Relaxed structures from a DFT study of the etch step *MoF4 + *F → MoF5(g) (the Mo is an adatom, and takes F from the terrace) on Mo(110) with 0.9 F per nm² on its terrace

They can include metastable forms and reference structures, such as a clean host or a free molecule. Learned potentials proposed many of the starting structures, and made any amorphous part.

A slab (5 F and 65 Mo atoms), relaxed in r2SCAN+rVV10 with the first 32 atoms held:
70
Lattice="10.8912 0 0 -3.6304 10.2683 0 0 0 22.5" pbc="T T F"
Mo 0.908 1.284 6
Mo 3.63 1.284 6
Mo 6.353 1.284 6
Mo 9.076 1.284 6
Mo 0 3.851 6
Mo 2.723 3.851 6
Mo 5.446 3.851 6
Mo 8.168 3.851 6
Mo -0.908 6.418 6
Mo 1.815 6.418 6
Mo 4.538 6.418 6
Mo 7.261 6.418 6
Mo -1.815 8.985 6
Mo 0.908 8.985 6
Mo 3.63 8.985 6
Mo 6.353 8.985 6
Mo 0 0 8.223
Mo 2.723 0 8.223
Mo 5.446 0 8.223
Mo 8.168 0 8.223
Mo -0.908 2.567 8.223
Mo 1.815 2.567 8.223
Mo 4.538 2.567 8.223
Mo 7.261 2.567 8.223
Mo -1.815 5.134 8.223
Mo 0.908 5.134 8.223
Mo 3.63 5.134 8.223
Mo 6.353 5.134 8.223
Mo -2.723 7.701 8.223
Mo 0 7.701 8.223
Mo 2.723 7.701 8.223
Mo 5.446 7.701 8.223
Mo 3.647 1.263 10.449
Mo 2.698 3.818 10.421
Mo 4.54 6.417 10.43
Mo 6.372 9.021 10.416
Mo 0.91 1.28 10.465
Mo 6.36 1.274 10.471
Mo 9.074 1.294 10.453
Mo -0.015 3.857 10.457
Mo 5.421 3.867 10.453
Mo 8.142 3.866 10.467
Mo -0.911 6.417 10.455
Mo 1.831 6.4 10.462
Mo 7.238 6.434 10.469
Mo -1.802 8.98 10.456
Mo 0.921 8.975 10.462
Mo 3.644 8.978 10.491
Mo -0.009 0.033 12.55
Mo 1.806 2.537 12.539
Mo 8.213 0.011 12.628
Mo 4.533 2.533 12.565
Mo -0.908 2.584 12.579
Mo 7.24 2.634 12.554
Mo 3.57 5.029 12.635
Mo -1.817 5.15 12.581
Mo 0.847 5.126 12.57
Mo -2.679 7.728 12.571
Mo 0.008 7.693 12.58
Mo 5.511 7.793 12.638
Mo -0.855 10.247 12.594
Mo 5.433 0.037 12.652
Mo 6.327 5.146 12.708
Mo 2.713 7.633 12.666
F 6.866 0.157 14.235
Mo 4.521 6.435 14.583
F 3.373 4.808 14.788
F 2.894 7.575 14.833
F 5.661 8.062 14.797
F 6.137 5.293 14.881

A slab (5 F and 65 Mo atoms), relaxed in r2SCAN+rVV10 with the first 32 atoms held:
70
Lattice="10.8912 0 0 -3.6304 10.2683 0 0 0 22.5" pbc="T T F"
Mo 0.908 1.284 6
Mo 3.63 1.284 6
Mo 6.353 1.284 6
Mo 9.076 1.284 6
Mo 0 3.851 6
Mo 2.723 3.851 6
Mo 5.446 3.851 6
Mo 8.168 3.851 6
Mo -0.908 6.418 6
Mo 1.815 6.418 6
Mo 4.538 6.418 6
Mo 7.261 6.418 6
Mo -1.815 8.985 6
Mo 0.908 8.985 6
Mo 3.63 8.985 6
Mo 6.353 8.985 6
Mo 0 0 8.223
Mo 2.723 0 8.223
Mo 5.446 0 8.223
Mo 8.168 0 8.223
Mo -0.908 2.567 8.223
Mo 1.815 2.567 8.223
Mo 4.538 2.567 8.223
Mo 7.261 2.567 8.223
Mo -1.815 5.134 8.223
Mo 0.908 5.134 8.223
Mo 3.63 5.134 8.223
Mo 6.353 5.134 8.223
Mo -2.723 7.701 8.223
Mo 0 7.701 8.223
Mo 2.723 7.701 8.223
Mo 5.446 7.701 8.223
Mo 2.711 3.84 10.435
Mo 4.532 6.405 10.445
Mo 6.379 9.012 10.389
Mo 0.911 1.289 10.46
Mo 3.635 1.277 10.454
Mo 6.351 1.288 10.475
Mo 9.063 1.29 10.468
Mo -0.01 3.853 10.459
Mo 5.44 3.866 10.465
Mo 8.143 3.869 10.462
Mo -0.905 6.417 10.457
Mo 1.826 6.413 10.463
Mo 7.255 6.421 10.458
Mo -1.809 8.978 10.458
Mo 0.913 8.978 10.458
Mo 3.632 8.989 10.472
Mo 5.407 0.029 12.622
Mo 10.865 0.001 12.564
Mo 1.791 2.543 12.562
Mo -0.895 2.581 12.577
Mo 4.47 2.584 12.567
Mo 7.211 2.605 12.629
Mo 0.867 5.142 12.575
Mo 3.589 5.077 12.624
Mo 9.067 5.133 12.581
Mo -2.719 7.719 12.578
Mo 0.012 7.692 12.585
Mo 5.454 7.713 12.563
Mo 4.621 10.244 12.592
Mo -0.869 10.257 12.587
Mo 6.397 5.094 12.746
Mo 2.689 7.712 12.691
F 6.966 0.82 14.066
F 3.564 5.12 14.723
Mo 4.728 6.757 14.703
F 6.185 5.379 14.887
F 2.964 7.707 14.855
F 5.629 8.002 15.765

A slab (5 F and 65 Mo atoms), relaxed in r2SCAN+rVV10 with the first 32 atoms held:
70
Lattice="10.8912 0 0 -3.6304 10.2683 0 0 0 22.5" pbc="T T F"
Mo 0.908 1.284 6
Mo 3.63 1.284 6
Mo 6.353 1.284 6
Mo 9.076 1.284 6
Mo 0 3.851 6
Mo 2.723 3.851 6
Mo 5.446 3.851 6
Mo 8.168 3.851 6
Mo -0.908 6.418 6
Mo 1.815 6.418 6
Mo 4.538 6.418 6
Mo 7.261 6.418 6
Mo -1.815 8.985 6
Mo 0.908 8.985 6
Mo 3.63 8.985 6
Mo 6.353 8.985 6
Mo 0 0 8.223
Mo 2.723 0 8.223
Mo 5.446 0 8.223
Mo 8.168 0 8.223
Mo -0.908 2.567 8.223
Mo 1.815 2.567 8.223
Mo 4.538 2.567 8.223
Mo 7.261 2.567 8.223
Mo -1.815 5.134 8.223
Mo 0.908 5.134 8.223
Mo 3.63 5.134 8.223
Mo 6.353 5.134 8.223
Mo -2.723 7.701 8.223
Mo 0 7.701 8.223
Mo 2.723 7.701 8.223
Mo 5.446 7.701 8.223
Mo 3.607 1.249 10.42
Mo 0.884 1.292 10.448
Mo 5.445 3.852 10.43
Mo 7.289 6.448 10.416
Mo 6.331 1.292 10.463
Mo 9.062 1.293 10.463
Mo 2.747 3.833 10.453
Mo -0.011 3.854 10.471
Mo 8.157 3.861 10.49
Mo -0.897 6.419 10.454
Mo 1.839 6.398 10.468
Mo 4.561 6.401 10.469
Mo -1.819 8.985 10.465
Mo 0.918 8.972 10.457
Mo 3.631 8.981 10.455
Mo 6.345 8.996 10.456
Mo -0.932 10.249 12.539
Mo 8.158 0.004 12.58
Mo 10.855 0.043 12.593
Mo 4.459 2.475 12.635
Mo 1.785 2.551 12.564
Mo 0.978 5.138 12.553
Mo -1.819 5.179 12.629
Mo 6.418 5.226 12.638
Mo -2.689 7.704 12.55
Mo 0.016 7.706 12.579
Mo 2.739 7.705 12.581
Mo 5.456 7.752 12.571
Mo 1.827 10.209 12.57
Mo 7.199 2.534 12.666
Mo -0.869 2.569 12.65
Mo 3.653 5.114 12.708
F -1.243 3.951 14.235
Mo 5.467 3.839 14.584
F 4.311 2.218 14.789
F 7.083 2.682 14.834
F 6.623 5.455 14.797
F 3.853 4.984 14.882

A slab (5 F and 65 Mo atoms, net moment 0.9 μB), relaxed in r2SCAN+rVV10 with the first 32 atoms held:
70
Lattice="10.8912 0 0 -3.6304 10.2683 0 0 0 22.5" pbc="T T F"
Mo 0.908 1.284 6
Mo 3.63 1.284 6
Mo 6.353 1.284 6
Mo 9.076 1.284 6
Mo 0 3.851 6
Mo 2.723 3.851 6
Mo 5.446 3.851 6
Mo 8.168 3.851 6
Mo -0.908 6.418 6
Mo 1.815 6.418 6
Mo 4.538 6.418 6
Mo 7.261 6.418 6
Mo -1.815 8.985 6
Mo 0.908 8.985 6
Mo 3.63 8.985 6
Mo 6.353 8.985 6
Mo 0 0 8.223
Mo 2.723 0 8.223
Mo 5.446 0 8.223
Mo 8.168 0 8.223
Mo -0.908 2.567 8.223
Mo 1.815 2.567 8.223
Mo 4.538 2.567 8.223
Mo 7.261 2.567 8.223
Mo -1.815 5.134 8.223
Mo 0.908 5.134 8.223
Mo 3.63 5.134 8.223
Mo 6.353 5.134 8.223
Mo -2.723 7.701 8.223
Mo 0 7.701 8.223
Mo 2.723 7.701 8.223
Mo 5.446 7.701 8.223
Mo 3.647 1.264 10.448
Mo 2.699 3.819 10.423
Mo 4.54 6.417 10.428
Mo 6.371 9.02 10.42
Mo 0.91 1.28 10.465
Mo 6.359 1.274 10.472
Mo 9.074 1.293 10.453
Mo -0.014 3.856 10.456
Mo 5.42 3.867 10.451
Mo 8.142 3.866 10.467
Mo -0.911 6.416 10.456
Mo 1.831 6.399 10.461
Mo 7.238 6.434 10.467
Mo -1.802 8.981 10.454
Mo 0.92 8.975 10.462
Mo 3.644 8.978 10.489
Mo -0.008 0.034 12.549
Mo 1.804 2.537 12.538
Mo 5.431 0.037 12.649
Mo 8.212 0.006 12.629
Mo 4.531 2.539 12.563
Mo -0.907 2.582 12.579
Mo 7.244 2.634 12.552
Mo 3.574 5.035 12.641
Mo -1.817 5.148 12.579
Mo 0.852 5.128 12.57
Mo -2.684 7.727 12.57
Mo 0.007 7.696 12.579
Mo 5.509 7.788 12.643
Mo -0.855 10.248 12.593
Mo 6.335 5.143 12.709
Mo 2.708 7.64 12.665
F 6.863 0.171 14.232
Mo 4.517 6.435 14.596
F 3.358 4.787 14.771
F 2.87 7.591 14.812
F 5.669 8.083 14.778
F 6.156 5.28 14.862

A molecule (5 F and 1 Mo atoms, net moment 1 μB), relaxed in r2SCAN+rVV10:
6
pbc="F F F"
Mo -0.047 0.02 0.023
F 0.46 0.226 -1.712
F -1.567 0.674 0.727
F -0.911 -1.577 -0.439
F 1.196 -0.938 0.942
F 0.87 1.595 0.459

A slab (5 F and 65 Mo atoms, net moment 1.2 μB), relaxed in r2SCAN+rVV10 with the first 32 atoms held:
70
Lattice="10.8912 0 0 -3.6304 10.2683 0 0 0 22.5" pbc="T T F"
Mo 0.908 1.284 6
Mo 3.63 1.284 6
Mo 6.353 1.284 6
Mo 9.076 1.284 6
Mo 0 3.851 6
Mo 2.723 3.851 6
Mo 5.446 3.851 6
Mo 8.168 3.851 6
Mo -0.908 6.418 6
Mo 1.815 6.418 6
Mo 4.538 6.418 6
Mo 7.261 6.418 6
Mo -1.815 8.985 6
Mo 0.908 8.985 6
Mo 3.63 8.985 6
Mo 6.353 8.985 6
Mo 0 0 8.223
Mo 2.723 0 8.223
Mo 5.446 0 8.223
Mo 8.168 0 8.223
Mo -0.908 2.567 8.223
Mo 1.815 2.567 8.223
Mo 4.538 2.567 8.223
Mo 7.261 2.567 8.223
Mo -1.815 5.134 8.223
Mo 0.908 5.134 8.223
Mo 3.63 5.134 8.223
Mo 6.353 5.134 8.223
Mo -2.723 7.701 8.223
Mo 0 7.701 8.223
Mo 2.723 7.701 8.223
Mo 5.446 7.701 8.223
Mo 3.611 1.257 10.439
Mo 5.446 3.851 10.43
Mo 7.28 6.445 10.438
Mo 0.892 1.29 10.454
Mo 6.332 1.295 10.46
Mo 9.053 1.3 10.463
Mo 2.741 3.834 10.46
Mo 0 3.851 10.453
Mo 8.15 3.867 10.461
Mo -0.893 6.41 10.455
Mo 1.839 6.401 10.463
Mo 4.56 6.406 10.461
Mo -1.815 8.985 10.469
Mo 0.919 8.973 10.454
Mo 3.631 8.985 10.454
Mo 6.342 8.996 10.455
Mo -2.705 7.726 12.545
Mo -0.925 10.243 12.545
Mo 8.167 0.007 12.576
Mo 10.874 0.011 12.586
Mo 4.484 2.492 12.648
Mo 1.765 2.562 12.572
Mo 9.976 2.566 12.576
Mo -1.766 5.139 12.575
Mo 0.915 5.135 12.576
Mo 6.408 5.211 12.646
Mo 0.016 7.688 12.586
Mo 2.724 7.694 12.576
Mo 5.434 7.75 12.575
Mo 1.827 10.22 12.573
Mo 7.22 2.596 12.708
Mo 3.671 5.106 12.708
F 4.274 2.191 14.74
Mo 5.45 3.856 14.713
F 6.626 5.525 14.734
F 7.124 2.667 14.804
F 3.771 5.038 14.804
F 5.461 3.87 16.608

A slab (5 F and 65 Mo atoms), relaxed in r2SCAN+rVV10 with the first 32 atoms held:
70
Lattice="10.8912 0 0 -3.6304 10.2683 0 0 0 22.5" pbc="T T F"
Mo 0.908 1.284 6
Mo 3.63 1.284 6
Mo 6.353 1.284 6
Mo 9.076 1.284 6
Mo 0 3.851 6
Mo 2.723 3.851 6
Mo 5.446 3.851 6
Mo 8.168 3.851 6
Mo -0.908 6.418 6
Mo 1.815 6.418 6
Mo 4.538 6.418 6
Mo 7.261 6.418 6
Mo -1.815 8.985 6
Mo 0.908 8.985 6
Mo 3.63 8.985 6
Mo 6.353 8.985 6
Mo 0 0 8.223
Mo 2.723 0 8.223
Mo 5.446 0 8.223
Mo 8.168 0 8.223
Mo -0.908 2.567 8.223
Mo 1.815 2.567 8.223
Mo 4.538 2.567 8.223
Mo 7.261 2.567 8.223
Mo -1.815 5.134 8.223
Mo 0.908 5.134 8.223
Mo 3.63 5.134 8.223
Mo 6.353 5.134 8.223
Mo -2.723 7.701 8.223
Mo 0 7.701 8.223
Mo 2.723 7.701 8.223
Mo 5.446 7.701 8.223
Mo 3.604 1.235 10.394
Mo 0.894 1.29 10.449
Mo 5.454 3.874 10.448
Mo 6.342 1.277 10.454
Mo 9.067 1.296 10.452
Mo 0.01 3.841 10.454
Mo 2.719 3.858 10.46
Mo 8.158 3.858 10.466
Mo -0.905 6.411 10.464
Mo 1.832 6.412 10.455
Mo 4.548 6.412 10.478
Mo 7.268 6.431 10.453
Mo -1.823 8.971 10.47
Mo 0.923 8.968 10.451
Mo 3.614 8.998 10.47
Mo 6.348 8.987 10.457
Mo 4.5 2.511 12.446
Mo -0.916 10.214 12.512
Mo 8.166 0.016 12.564
Mo 10.878 0.006 12.582
Mo -0.853 2.567 12.578
Mo 1.808 2.592 12.644
Mo -1.8 5.149 12.565
Mo 0.951 5.134 12.581
Mo 0.018 7.693 12.593
Mo 2.719 7.721 12.594
Mo 5.461 7.71 12.583
Mo 8.159 7.707 12.583
Mo 5.464 0.018 12.735
Mo 7.299 2.581 12.654
Mo 3.584 5.204 12.717
Mo 6.387 5.168 12.708
F 3.237 2.38 14.356
Mo 5.306 3.166 14.609
F 5.275 1.068 14.735
F 7.216 2.596 14.809
F 3.948 4.673 14.79
F 6.358 4.916 14.791

A slab (5 F and 65 Mo atoms, net moment 0.8 μB), relaxed in r2SCAN+rVV10 with the first 32 atoms held:
70
Lattice="10.8912 0 0 -3.6304 10.2683 0 0 0 22.5" pbc="T T F"
Mo 0.908 1.284 6
Mo 3.63 1.284 6
Mo 6.353 1.284 6
Mo 9.076 1.284 6
Mo 0 3.851 6
Mo 2.723 3.851 6
Mo 5.446 3.851 6
Mo 8.168 3.851 6
Mo -0.908 6.418 6
Mo 1.815 6.418 6
Mo 4.538 6.418 6
Mo 7.261 6.418 6
Mo -1.815 8.985 6
Mo 0.908 8.985 6
Mo 3.63 8.985 6
Mo 6.353 8.985 6
Mo 0 0 8.223
Mo 2.723 0 8.223
Mo 5.446 0 8.223
Mo 8.168 0 8.223
Mo -0.908 2.567 8.223
Mo 1.815 2.567 8.223
Mo 4.538 2.567 8.223
Mo 7.261 2.567 8.223
Mo -1.815 5.134 8.223
Mo 0.908 5.134 8.223
Mo 3.63 5.134 8.223
Mo 6.353 5.134 8.223
Mo -2.723 7.701 8.223
Mo 0 7.701 8.223
Mo 2.723 7.701 8.223
Mo 5.446 7.701 8.223
Mo 3.622 1.267 10.444
Mo 0.006 3.846 10.436
Mo 7.289 6.453 10.428
Mo 3.628 8.988 10.449
Mo 0.896 1.289 10.456
Mo 6.341 1.295 10.463
Mo 9.054 1.3 10.466
Mo 2.74 3.842 10.463
Mo 5.441 3.849 10.46
Mo 8.16 3.861 10.475
Mo -0.908 6.414 10.462
Mo 1.832 6.399 10.455
Mo 4.543 6.414 10.455
Mo -1.815 9.006 10.452
Mo 0.912 8.975 10.45
Mo 6.346 8.991 10.457
Mo -0.931 10.233 12.546
Mo 8.15 0.027 12.586
Mo 4.489 2.487 12.619
Mo 1.762 2.56 12.563
Mo 9.954 2.585 12.583
Mo -1.741 5.103 12.589
Mo 0.901 5.132 12.566
Mo 6.317 5.16 12.629
Mo 0.022 7.701 12.562
Mo 2.719 7.694 12.58
Mo 5.378 7.745 12.575
Mo 8.126 7.732 12.599
Mo 1.821 10.235 12.575
Mo 7.255 10.233 12.586
Mo 7.261 2.554 12.749
Mo 3.652 5.12 12.737
F 7.976 6.087 14.033
F 4.387 2.358 14.721
Mo 5.442 4.072 14.726
F 7.054 2.821 14.869
F 3.658 5.041 14.879
F 6.219 5.355 15.851
